Relaxed surfaces of PPt6Pb2 (I4/mmm)

Miller indices refer to the conventional cell with roughly a = 4.0 Å, c = 20.1 Å. A slab's termination, or an adsorbate's site, needn't be the most stable one. Unless it was free, the lattice is the bulk crystal's, which may come from another functional.

A (001) slab (1 P, 2 Pb and 6 Pt atoms), relaxed in RPBE:
9
Lattice="3.9453 0 0 0 3.9453 0 0 0 22.973" pbc="T T F"
Pb 0 0 7.294
Pt 1.973 1.973 7.986
Pt 1.973 0 10.034
Pt 0 1.973 10.034
P 1.973 1.973 11.487
Pt 1.973 0 12.939
Pt 0 1.973 12.939
Pt 1.973 1.973 14.987
Pb 0 0 15.679

A (001) slab with C added as an adsorbate (1 C, 2 P, 4 Pb and 12 Pt atoms), relaxed in RPBE with the first 10 atoms held:
19
Lattice="3.9453 3.9453 0 -3.9453 3.9453 0 0 0 22.973" pbc="T T F"
Pb 0 0 6.044
Pb 0 3.945 6.044
Pt -1.973 1.973 6.736
Pt 1.973 1.973 6.736
Pt 0 1.973 8.784
Pt -1.973 3.945 8.784
Pt 1.973 3.945 8.784
Pt 0 5.918 8.784
P -1.973 1.973 10.237
P 1.973 1.973 10.237
Pt 0 1.973 11.73
Pt -1.973 3.945 11.67
Pt 1.973 3.945 11.67
Pt 0 5.918 11.66
Pt -1.959 5.918 13.718
C 0 5.918 13.727
Pt 1.959 5.918 13.718
Pb 0 0.247 15.072
Pb 0 3.698 15.072

A (001) slab (2 P, 4 Pb and 12 Pt atoms), relaxed in RPBE with the first 10 atoms held:
18
Lattice="3.9453 3.9453 0 -3.9453 3.9453 0 0 0 22.973" pbc="T T F"
Pb 0 0 6.044
Pb 0 3.945 6.044
Pt -1.973 1.973 6.736
Pt 1.973 1.973 6.736
Pt 0 1.973 8.784
Pt -1.973 3.945 8.784
Pt 1.973 3.945 8.784
Pt 0 5.918 8.784
P -1.973 1.973 10.237
P 1.973 1.973 10.237
Pt 0 1.973 11.688
Pt -1.973 3.945 11.684
Pt 1.973 3.945 11.684
Pt 0 5.918 11.681
Pt -1.962 5.918 13.734
Pt 1.962 5.918 13.734
Pb 0 0.01 14.425
Pb 0 3.935 14.425

A (001) slab with CH3 added as an adsorbate (1 C, 3 H, 2 P, 4 Pb and 12 Pt atoms), relaxed in RPBE with the first 10 atoms held:
22
Lattice="3.9453 3.9453 0 -3.9453 3.9453 0 0 0 22.973" pbc="T T F"
Pb 0 0 6.044
Pb 0 3.945 6.044
Pt -1.973 1.973 6.736
Pt 1.973 1.973 6.736
Pt 0 1.973 8.784
Pt -1.973 3.945 8.784
Pt 1.973 3.945 8.784
Pt 0 5.918 8.784
P -1.973 1.973 10.237
P 1.973 1.973 10.237
Pt -0.012 1.973 11.695
Pt -1.973 3.932 11.689
Pt 1.972 3.959 11.689
Pt 0.012 5.918 11.682
Pt -1.948 5.918 13.724
Pt 1.942 5.918 13.99
Pb 0.001 0.031 14.226
Pb 0.001 3.914 14.226
C 1.871 5.918 16.167
H 0.833 5.918 16.53
H -1.583 2.858 16.593
H 2.362 5.032 16.593
